Relaxed structures from a DFT study of N at the coincidence interface of Mo(110) with Ru(0001)

They can include metastable forms and reference structures, such as a clean host or a free molecule. Learned potentials proposed many of the starting structures, and made any amorphous part.

A slab (Mo90NRu64), relaxed in r2SCAN with the first 31 atoms held:
155
Lattice="-5.4571 -7.7175 0 11.8238 -2.5725 0 0 0 32.57" pbc="T T F"
Ru -0.761 -8.306 12.695
Ru -5.352 -7.652 12.705
Ru 6.519 -7.525 12.748
Ru 1.785 -7.045 12.729
Ru 4.373 -6.079 12.733
Ru -0.421 -5.485 12.729
Ru 6.843 -4.699 12.705
Ru 9.372 -3.754 12.748
Ru 4.515 -3.25 12.744
Ru -0.373 -2.723 12.733
Ru 2.247 -1.647 12.744
Ru 4.053 -8.742 12.829
Ru -2.884 -6.584 12.793
Ru 9.047 -6.485 12.829
Ru 7.027 -2.016 12.793
Ru 2.083 -4.283 12.865
Mo -3.232 -7.916 15
Mo 2.268 -7.928 15.035
Mo 4.991 -7.882 15.046
Mo 7.729 -7.918 15.009
Mo -0.414 -7.815 15.035
Mo 1.317 -5.367 15.029
Mo 6.769 -5.432 15.014
Mo -1.415 -5.324 15.035
Mo 4.04 -5.251 15.029
Mo 9.545 -5.314 15.046
Mo 0.519 -2.761 15.029
Mo 5.887 -2.788 15
Mo 11.263 -2.821 15.014
Mo 3.182 -2.73 15.032
Mo 8.598 -2.745 15.009
Ru 5.664 -8.871 6.511
Ru 0.883 -8.381 6.509
Ru -3.888 -7.895 6.504
Ru 8.158 -7.739 6.501
Ru 3.388 -7.261 6.51
Ru -1.378 -6.782 6.51
Ru 5.893 -6.13 6.517
Ru 1.12 -5.647 6.506
Ru 8.392 -5.009 6.512
Ru 3.622 -4.538 6.5
Ru -1.158 -4.049 6.51
Ru 10.896 -3.88 6.517
Ru 6.125 -3.401 6.503
Ru 1.332 -2.92 6.5
Ru 8.626 -2.28 6.501
Ru 3.842 -1.798 6.5
Ru 4.069 -8.707 8.544
Ru -0.704 -8.227 8.518
Ru 6.582 -7.568 8.536
Ru 1.803 -7.082 8.524
Ru -2.963 -6.594 8.53
Ru 4.302 -5.973 8.529
Ru -0.46 -5.482 8.524
Ru 6.815 -4.826 8.519
Ru 2.04 -4.347 8.531
Ru -2.748 -3.888 8.544
Ru 9.313 -3.711 8.536
Ru 4.531 -3.246 8.519
Ru -0.248 -2.756 8.528
Ru 11.819 -2.576 8.519
Ru 7.045 -2.095 8.53
Ru 2.247 -1.632 8.519
Ru 5.651 -8.851 10.637
Ru 0.877 -8.367 10.634
Ru -3.839 -7.895 10.604
Ru 8.15 -7.749 10.629
Ru 3.374 -7.273 10.642
Ru -1.364 -6.781 10.634
Ru 5.91 -6.1 10.632
Ru 1.142 -5.616 10.607
Ru 8.411 -5.015 10.637
Ru 3.626 -4.55 10.639
Ru -1.166 -4.063 10.642
Ru 6.111 -3.354 10.604
Ru 1.317 -2.92 10.638
Ru 8.619 -2.291 10.628
Ru 3.819 -1.828 10.597
Ru -0.904 -1.281 10.632
Mo 6.792 -9.203 17.244
Mo -2.304 -6.619 17.243
Mo 7.699 -4.057 17.248
Mo 4.982 -4.046 17.246
Mo 1.34 -1.469 17.249
Mo 4.075 -1.465 17.244
Mo 6.797 -1.479 17.241
Mo 4.065 -9.201 17.253
Mo 0.434 -6.617 17.278
Mo 3.156 -6.614 17.256
Mo 5.886 -6.627 17.26
Mo 8.609 -6.624 17.255
Mo 10.431 -4.053 17.253
Mo -0.474 -4.047 17.259
Mo 2.253 -4.042 17.262
Mo -3.208 -7.908 19.472
Mo -0.481 -7.904 19.465
Mo 2.255 -7.914 19.477
Mo 4.978 -7.905 19.472
Mo 7.705 -7.91 19.474
Mo -1.395 -5.332 19.474
Mo 1.338 -5.335 19.475
Mo 4.068 -5.331 19.472
Mo 6.791 -5.338 19.471
Mo 9.522 -5.336 19.479
Mo 0.431 -2.762 19.469
Mo 3.161 -2.759 19.471
Mo 5.884 -2.764 19.475
Mo 8.609 -2.768 19.468
Mo 11.337 -2.765 19.47
Mo 1.331 -9.191 21.693
Mo 4.069 -9.196 21.716
Mo 6.797 -9.196 21.698
Mo -2.303 -6.623 21.7
Mo 0.428 -6.622 21.698
Mo 3.152 -6.62 21.7
Mo 5.881 -6.625 21.7
Mo 8.607 -6.618 21.709
Mo 2.248 -4.051 21.7
Mo 4.981 -4.052 21.705
Mo 10.436 -4.053 21.697
Mo -0.483 -4.048 21.705
Mo 7.706 -4.044 21.703
Mo 1.332 -1.472 21.697
Mo 4.069 -1.479 21.704
Mo -3.206 -7.91 23.937
Mo -0.484 -7.906 23.937
Mo 2.241 -7.904 23.95
Mo 4.959 -7.916 23.92
Mo -1.393 -5.334 23.934
Mo 1.333 -5.333 23.938
Mo 0.433 -2.767 23.94
Mo 3.153 -2.761 23.928
Mo 8.611 -2.745 23.919
Mo 7.691 -7.908 23.962
Mo 4.064 -5.345 23.957
Mo 6.791 -5.334 23.952
Mo 9.516 -5.324 23.961
Mo 5.895 -2.762 23.961
Mo 11.344 -2.764 23.953
Mo 6.785 -9.191 26.043
Mo 10.424 -4.04 26.041
Mo 4.048 -9.181 26.058
Mo 8.698 -6.682 26.133
Mo -2.286 -6.631 26.078
Mo 0.411 -6.609 26.07
Mo 3.153 -6.621 26.071
Mo -0.463 -4.062 26.078
Mo 2.234 -4.043 26.084
Mo 4.874 -3.973 26.069
Mo 1.365 -1.496 26.067
Mo 4.053 -1.472 26.079
Mo 6.798 -1.481 26.074
Mo 5.902 -6.607 26.158
Mo 7.695 -4.074 26.159
N 7.239 -5.651 27.211

A slab (Mo90NRu64), relaxed in r2SCAN with the first 31 atoms held:
155
Lattice="-5.4571 -7.7175 0 11.8238 -2.5725 0 0 0 32.57" pbc="T T F"
Ru -0.761 -8.306 12.695
Ru -5.352 -7.652 12.705
Ru 6.519 -7.525 12.748
Ru 1.785 -7.045 12.729
Ru 4.373 -6.079 12.733
Ru -0.421 -5.485 12.729
Ru 6.843 -4.699 12.705
Ru 9.372 -3.754 12.748
Ru 4.515 -3.25 12.744
Ru -0.373 -2.723 12.733
Ru 2.247 -1.647 12.744
Ru 4.053 -8.742 12.829
Ru -2.884 -6.584 12.793
Ru 9.047 -6.485 12.829
Ru 7.027 -2.016 12.793
Ru 2.083 -4.283 12.865
Mo -3.232 -7.916 15
Mo 2.268 -7.928 15.035
Mo 4.991 -7.882 15.046
Mo 7.729 -7.918 15.009
Mo -0.414 -7.815 15.035
Mo 1.317 -5.367 15.029
Mo 6.769 -5.432 15.014
Mo -1.415 -5.324 15.035
Mo 4.04 -5.251 15.029
Mo 9.545 -5.314 15.046
Mo 0.519 -2.761 15.029
Mo 5.887 -2.788 15
Mo 11.263 -2.821 15.014
Mo 3.182 -2.73 15.032
Mo 8.598 -2.745 15.009
Ru 5.663 -8.872 6.511
Ru 0.883 -8.382 6.509
Ru -3.888 -7.896 6.504
Ru 8.158 -7.74 6.501
Ru 3.388 -7.262 6.51
Ru -1.378 -6.782 6.509
Ru 5.893 -6.131 6.517
Ru 1.119 -5.647 6.506
Ru 8.392 -5.009 6.512
Ru 3.622 -4.539 6.5
Ru -1.158 -4.05 6.51
Ru 10.896 -3.88 6.517
Ru 6.125 -3.402 6.503
Ru 1.332 -2.921 6.5
Ru 8.626 -2.281 6.501
Ru 3.842 -1.798 6.5
Ru 4.069 -8.707 8.544
Ru -0.704 -8.227 8.518
Ru 6.582 -7.569 8.536
Ru 1.802 -7.082 8.524
Ru -2.963 -6.595 8.53
Ru 4.302 -5.974 8.529
Ru -0.46 -5.483 8.524
Ru 6.815 -4.826 8.519
Ru 2.04 -4.348 8.531
Ru -2.748 -3.888 8.544
Ru 9.312 -3.711 8.536
Ru 4.531 -3.246 8.519
Ru -0.248 -2.756 8.528
Ru 7.045 -2.096 8.53
Ru 2.247 -1.632 8.518
Ru -0.004 -0.004 8.519
Ru 5.651 -8.851 10.637
Ru 0.877 -8.367 10.634
Ru -3.838 -7.896 10.604
Ru 8.15 -7.75 10.628
Ru 3.375 -7.274 10.642
Ru -1.364 -6.782 10.634
Ru 5.911 -6.1 10.632
Ru 1.142 -5.616 10.607
Ru 8.411 -5.015 10.637
Ru 3.626 -4.55 10.639
Ru -1.166 -4.063 10.642
Ru 6.111 -3.355 10.604
Ru 1.317 -2.92 10.638
Ru 8.619 -2.291 10.628
Ru 3.819 -1.828 10.597
Ru -0.904 -1.281 10.632
Mo 6.791 -9.203 17.245
Mo -2.302 -6.62 17.24
Mo 7.7 -4.057 17.247
Mo 4.983 -4.046 17.248
Mo 1.341 -1.469 17.245
Mo 4.074 -1.465 17.248
Mo 6.799 -1.48 17.244
Mo 4.065 -9.2 17.25
Mo 0.433 -6.617 17.274
Mo 3.156 -6.615 17.259
Mo 5.885 -6.626 17.253
Mo 8.61 -6.626 17.257
Mo 10.43 -4.051 17.259
Mo -0.473 -4.047 17.257
Mo 2.251 -4.042 17.262
Mo -3.213 -7.905 19.478
Mo -0.477 -7.905 19.465
Mo 2.249 -7.911 19.472
Mo 4.979 -7.909 19.476
Mo 7.706 -7.908 19.468
Mo -1.393 -5.332 19.474
Mo 1.338 -5.335 19.479
Mo 4.068 -5.331 19.468
Mo 6.795 -5.338 19.473
Mo 9.526 -5.336 19.477
Mo 0.431 -2.761 19.473
Mo 3.161 -2.759 19.468
Mo 5.887 -2.763 19.475
Mo 8.61 -2.766 19.473
Mo 11.338 -2.769 19.465
Mo 1.339 -9.194 21.699
Mo 4.065 -9.192 21.698
Mo 6.792 -9.192 21.717
Mo -2.294 -6.626 21.694
Mo 0.425 -6.619 21.7
Mo 3.161 -6.623 21.702
Mo 5.882 -6.619 21.696
Mo 8.612 -6.626 21.702
Mo 7.711 -4.051 21.709
Mo -0.485 -4.045 21.71
Mo 2.247 -4.046 21.701
Mo 4.979 -4.049 21.701
Mo 10.436 -4.046 21.7
Mo 1.341 -1.475 21.696
Mo 4.066 -1.476 21.702
Mo -0.48 -7.911 23.937
Mo 2.242 -7.904 23.937
Mo 7.706 -7.924 23.918
Mo 1.341 -5.334 23.932
Mo 4.061 -5.331 23.94
Mo 3.161 -2.763 23.935
Mo 5.888 -2.763 23.934
Mo 11.358 -2.755 23.921
Mo -3.204 -7.91 23.95
Mo 4.974 -7.907 23.953
Mo -1.4 -5.335 23.96
Mo 6.801 -5.346 23.961
Mo 9.525 -5.336 23.951
Mo 0.429 -2.754 23.957
Mo 8.626 -2.762 23.961
Mo 4.075 -9.194 26.045
Mo 5.893 -6.629 26.043
Mo 1.323 -9.184 26.079
Mo 6.812 -9.204 26.055
Mo -2.305 -6.616 26.075
Mo 0.441 -6.624 26.081
Mo 3.129 -6.602 26.066
Mo -0.384 -4.123 26.071
Mo 2.256 -4.057 26.083
Mo 4.957 -4.035 26.078
Mo 7.619 -3.988 26.132
Mo 1.341 -1.478 26.071
Mo 4.083 -1.487 26.068
Mo 8.623 -6.595 26.16
Mo 10.415 -4.062 26.157
N 9.078 -5.018 27.211

A slab (Mo90NRu64), relaxed in r2SCAN with the first 31 atoms held:
155
Lattice="-5.4571 -7.7175 0 11.8238 -2.5725 0 0 0 32.57" pbc="T T F"
Ru -0.761 -8.306 12.695
Ru -5.352 -7.652 12.705
Ru 6.519 -7.525 12.748
Ru 1.785 -7.045 12.729
Ru 4.373 -6.079 12.733
Ru -0.421 -5.485 12.729
Ru 6.843 -4.699 12.705
Ru 9.372 -3.754 12.748
Ru 4.515 -3.25 12.744
Ru -0.373 -2.723 12.733
Ru 2.247 -1.647 12.744
Ru 4.053 -8.742 12.829
Ru -2.884 -6.584 12.793
Ru 9.047 -6.485 12.829
Ru 7.027 -2.016 12.793
Ru 2.083 -4.283 12.865
Mo -3.232 -7.916 15
Mo 2.268 -7.928 15.035
Mo 4.991 -7.882 15.046
Mo 7.729 -7.918 15.009
Mo -0.414 -7.815 15.035
Mo 1.317 -5.367 15.029
Mo 6.769 -5.432 15.014
Mo -1.415 -5.324 15.035
Mo 4.04 -5.251 15.029
Mo 9.545 -5.314 15.046
Mo 0.519 -2.761 15.029
Mo 5.887 -2.788 15
Mo 11.263 -2.821 15.014
Mo 3.182 -2.73 15.032
Mo 8.598 -2.745 15.009
Ru 5.663 -8.871 6.511
Ru 0.883 -8.382 6.509
Ru -3.888 -7.896 6.503
Ru 8.157 -7.739 6.501
Ru 3.388 -7.262 6.51
Ru -1.378 -6.782 6.51
Ru 5.893 -6.131 6.517
Ru 1.119 -5.647 6.506
Ru 8.392 -5.009 6.512
Ru 3.622 -4.539 6.5
Ru -1.158 -4.049 6.51
Ru 10.896 -3.88 6.517
Ru 6.125 -3.402 6.503
Ru 1.332 -2.921 6.5
Ru 8.626 -2.281 6.501
Ru 3.842 -1.798 6.501
Ru 4.069 -8.708 8.544
Ru -0.704 -8.227 8.518
Ru 6.582 -7.569 8.536
Ru 1.803 -7.082 8.524
Ru -2.963 -6.594 8.53
Ru 4.302 -5.974 8.529
Ru -0.46 -5.482 8.524
Ru 6.815 -4.826 8.519
Ru 2.04 -4.347 8.531
Ru -2.748 -3.888 8.544
Ru 9.312 -3.711 8.536
Ru 4.531 -3.246 8.519
Ru -0.248 -2.756 8.528
Ru 7.045 -2.095 8.53
Ru 2.247 -1.632 8.518
Ru -0.004 -0.004 8.519
Ru 5.652 -8.851 10.637
Ru 0.877 -8.367 10.634
Ru -3.839 -7.895 10.605
Ru 8.15 -7.749 10.628
Ru 3.374 -7.274 10.642
Ru -1.364 -6.781 10.634
Ru 5.91 -6.1 10.632
Ru 1.142 -5.616 10.607
Ru 8.411 -5.015 10.637
Ru 3.626 -4.55 10.639
Ru -1.166 -4.063 10.642
Ru 6.11 -3.354 10.604
Ru 1.317 -2.92 10.639
Ru 8.619 -2.291 10.628
Ru 3.819 -1.828 10.597
Ru -0.904 -1.281 10.632
Mo 6.791 -9.202 17.247
Mo -2.305 -6.619 17.244
Mo 4.985 -4.046 17.244
Mo 1.339 -1.468 17.248
Mo 4.076 -1.466 17.245
Mo 6.798 -1.479 17.245
Mo 4.067 -9.201 17.258
Mo 0.434 -6.617 17.275
Mo 3.158 -6.616 17.256
Mo 5.888 -6.627 17.26
Mo 8.609 -6.624 17.255
Mo 7.701 -4.056 17.251
Mo 10.43 -4.051 17.253
Mo -0.475 -4.047 17.258
Mo 2.254 -4.043 17.26
Mo -3.212 -7.905 19.476
Mo -0.48 -7.904 19.465
Mo 2.258 -7.919 19.474
Mo 4.981 -7.909 19.481
Mo 7.704 -7.911 19.482
Mo -1.397 -5.33 19.475
Mo 1.337 -5.337 19.469
Mo 4.071 -5.332 19.468
Mo 6.799 -5.342 19.474
Mo 9.52 -5.333 19.482
Mo 0.423 -2.754 19.459
Mo 3.163 -2.756 19.465
Mo 5.897 -2.765 19.474
Mo 8.616 -2.766 19.468
Mo 11.337 -2.761 19.475
Mo 4.08 -9.197 21.729
Mo 6.793 -9.188 21.722
Mo -2.298 -6.624 21.702
Mo 0.432 -6.628 21.693
Mo 3.156 -6.631 21.688
Mo 5.891 -6.624 21.716
Mo 8.607 -6.621 21.721
Mo 7.712 -4.057 21.728
Mo 10.436 -4.052 21.706
Mo -0.485 -4.05 21.699
Mo 2.223 -4.029 21.659
Mo 4.991 -4.045 21.686
Mo 1.335 -1.468 21.692
Mo 4.076 -1.477 21.696
Mo 6.802 -1.483 21.699
Mo 3.972 -5.265 23.787
Mo -3.191 -7.914 23.936
Mo -1.377 -5.348 23.936
Mo 1.325 -5.336 23.925
Mo 9.535 -5.342 23.945
Mo 0.441 -2.771 23.929
Mo 3.154 -2.744 23.921
Mo -0.473 -7.914 23.95
Mo 2.258 -7.918 23.955
Mo 4.996 -7.899 24.023
Mo 7.732 -7.925 23.966
Mo 6.798 -5.358 24.031
Mo 5.902 -2.769 23.956
Mo 8.628 -2.771 23.979
Mo 11.354 -2.771 23.95
N 5.074 -6.053 25.3
Mo 3.174 -6.667 26.017
Mo 5.019 -4.04 26.013
Mo 6.831 -9.285 26.092
Mo 1.346 -9.194 26.083
Mo 4.079 -9.237 26.147
Mo -2.266 -6.648 26.093
Mo 0.433 -6.63 26.087
Mo 8.72 -6.632 26.099
Mo -0.421 -4.063 26.084
Mo 10.462 -4.069 26.07
Mo 2.225 -4.039 26.058
Mo 7.748 -4.043 26.143
Mo 1.377 -1.53 26.085
Mo 4.081 -1.482 26.088
Mo 6.281 -6.899 26.563

A slab (Mo90NRu64), relaxed in r2SCAN with the first 31 atoms held:
155
Lattice="-5.4571 -7.7175 0 11.8238 -2.5725 0 0 0 32.57" pbc="T T F"
Ru -0.761 -8.306 12.695
Ru -5.352 -7.652 12.705
Ru 6.519 -7.525 12.748
Ru 1.785 -7.045 12.729
Ru 4.373 -6.079 12.733
Ru -0.421 -5.485 12.729
Ru 6.843 -4.699 12.705
Ru 9.372 -3.754 12.748
Ru 4.515 -3.25 12.744
Ru -0.373 -2.723 12.733
Ru 2.247 -1.647 12.744
Ru 4.053 -8.742 12.829
Ru -2.884 -6.584 12.793
Ru 9.047 -6.485 12.829
Ru 7.027 -2.016 12.793
Ru 2.083 -4.283 12.865
Mo -3.232 -7.916 15
Mo 2.268 -7.928 15.035
Mo 4.991 -7.882 15.046
Mo 7.729 -7.918 15.009
Mo -0.414 -7.815 15.035
Mo 1.317 -5.367 15.029
Mo 6.769 -5.432 15.014
Mo -1.415 -5.324 15.035
Mo 4.04 -5.251 15.029
Mo 9.545 -5.314 15.046
Mo 0.519 -2.761 15.029
Mo 5.887 -2.788 15
Mo 11.263 -2.821 15.014
Mo 3.182 -2.73 15.032
Mo 8.598 -2.745 15.009
N 4.085 -8.699 5.539
Ru 5.762 -8.873 6.442
Ru 3.35 -7.178 6.443
Ru 8.57 -2.352 6.443
Ru 0.785 -8.361 6.514
Ru -3.891 -7.886 6.494
Ru 8.142 -7.741 6.494
Ru -1.377 -6.801 6.511
Ru 5.945 -6.059 6.52
Ru 1.133 -5.649 6.497
Ru 8.404 -5.004 6.505
Ru 3.628 -4.557 6.494
Ru -1.151 -4.032 6.512
Ru 6.124 -3.388 6.497
Ru 1.31 -2.924 6.503
Ru 3.858 -1.786 6.502
Ru -0.871 -1.394 6.521
Ru -0.716 -8.226 8.53
Ru 6.583 -7.568 8.52
Ru 1.801 -7.078 8.514
Ru -2.964 -6.594 8.532
Ru 4.305 -5.974 8.513
Ru -0.458 -5.482 8.521
Ru 6.827 -4.813 8.528
Ru 2.042 -4.348 8.533
Ru -2.747 -3.889 8.545
Ru 9.32 -3.712 8.524
Ru 4.53 -3.247 8.52
Ru -0.246 -2.765 8.54
Ru 7.043 -2.088 8.519
Ru 2.249 -1.63 8.518
Ru 0 -0.004 8.508
Ru 4.07 -8.707 8.582
Ru 5.661 -8.847 10.631
Ru 0.88 -8.365 10.647
Ru -3.843 -7.894 10.603
Ru 8.146 -7.747 10.624
Ru 3.374 -7.268 10.636
Ru -1.366 -6.777 10.638
Ru 5.913 -6.099 10.644
Ru 1.144 -5.619 10.607
Ru 8.417 -5.01 10.635
Ru 3.63 -4.554 10.634
Ru -1.164 -4.066 10.646
Ru 10.92 -3.846 10.646
Ru 6.113 -3.349 10.604
Ru 1.32 -2.921 10.642
Ru 8.615 -2.294 10.623
Ru 3.817 -1.829 10.603
Mo 6.792 -9.205 17.245
Mo -2.302 -6.622 17.243
Mo 7.7 -4.059 17.244
Mo 4.983 -4.048 17.246
Mo 1.342 -1.472 17.248
Mo 4.076 -1.468 17.245
Mo 6.799 -1.481 17.244
Mo 4.066 -9.203 17.253
Mo 0.435 -6.619 17.275
Mo 3.157 -6.616 17.259
Mo 5.887 -6.628 17.256
Mo 8.611 -6.628 17.253
Mo 10.432 -4.055 17.256
Mo -0.471 -4.05 17.258
Mo 2.253 -4.044 17.262
Mo -3.207 -7.912 19.474
Mo -0.478 -7.909 19.469
Mo 2.253 -7.915 19.474
Mo 4.979 -7.911 19.474
Mo 7.707 -7.915 19.471
Mo -1.393 -5.337 19.473
Mo 1.34 -5.339 19.479
Mo 4.07 -5.336 19.471
Mo 6.795 -5.343 19.469
Mo 9.526 -5.338 19.474
Mo 0.433 -2.764 19.472
Mo 3.163 -2.763 19.472
Mo 5.889 -2.767 19.474
Mo 8.613 -2.768 19.47
Mo 11.342 -2.77 19.468
Mo 4.071 -9.2 21.702
Mo 6.798 -9.198 21.703
Mo -2.296 -6.629 21.7
Mo 0.431 -6.627 21.702
Mo 3.16 -6.627 21.705
Mo 5.888 -6.627 21.701
Mo 8.616 -6.626 21.703
Mo -0.478 -4.054 21.705
Mo 2.251 -4.054 21.703
Mo 4.981 -4.054 21.701
Mo 7.709 -4.054 21.703
Mo 10.437 -4.055 21.701
Mo 1.34 -1.479 21.701
Mo 4.069 -1.482 21.706
Mo 6.796 -1.482 21.7
Mo -3.206 -7.913 23.945
Mo -0.478 -7.915 23.945
Mo 2.251 -7.914 23.945
Mo 4.98 -7.916 23.946
Mo 7.708 -7.914 23.943
Mo -1.387 -5.342 23.945
Mo 1.342 -5.34 23.946
Mo 4.07 -5.342 23.946
Mo 6.799 -5.341 23.946
Mo 9.526 -5.342 23.945
Mo 0.432 -2.77 23.946
Mo 3.161 -2.769 23.943
Mo 5.89 -2.769 23.946
Mo 8.617 -2.769 23.943
Mo 11.347 -2.768 23.946
Mo 4.072 -9.2 26.069
Mo 6.798 -9.2 26.068
Mo -2.297 -6.628 26.067
Mo 0.433 -6.628 26.069
Mo 3.161 -6.628 26.066
Mo 5.891 -6.629 26.068
Mo 8.619 -6.627 26.069
Mo -0.477 -4.056 26.067
Mo 2.25 -4.058 26.07
Mo 4.979 -4.055 26.067
Mo 7.709 -4.057 26.067
Mo 10.436 -4.055 26.068
Mo 1.343 -1.485 26.067
Mo 4.071 -1.483 26.067
Mo 6.799 -1.483 26.067
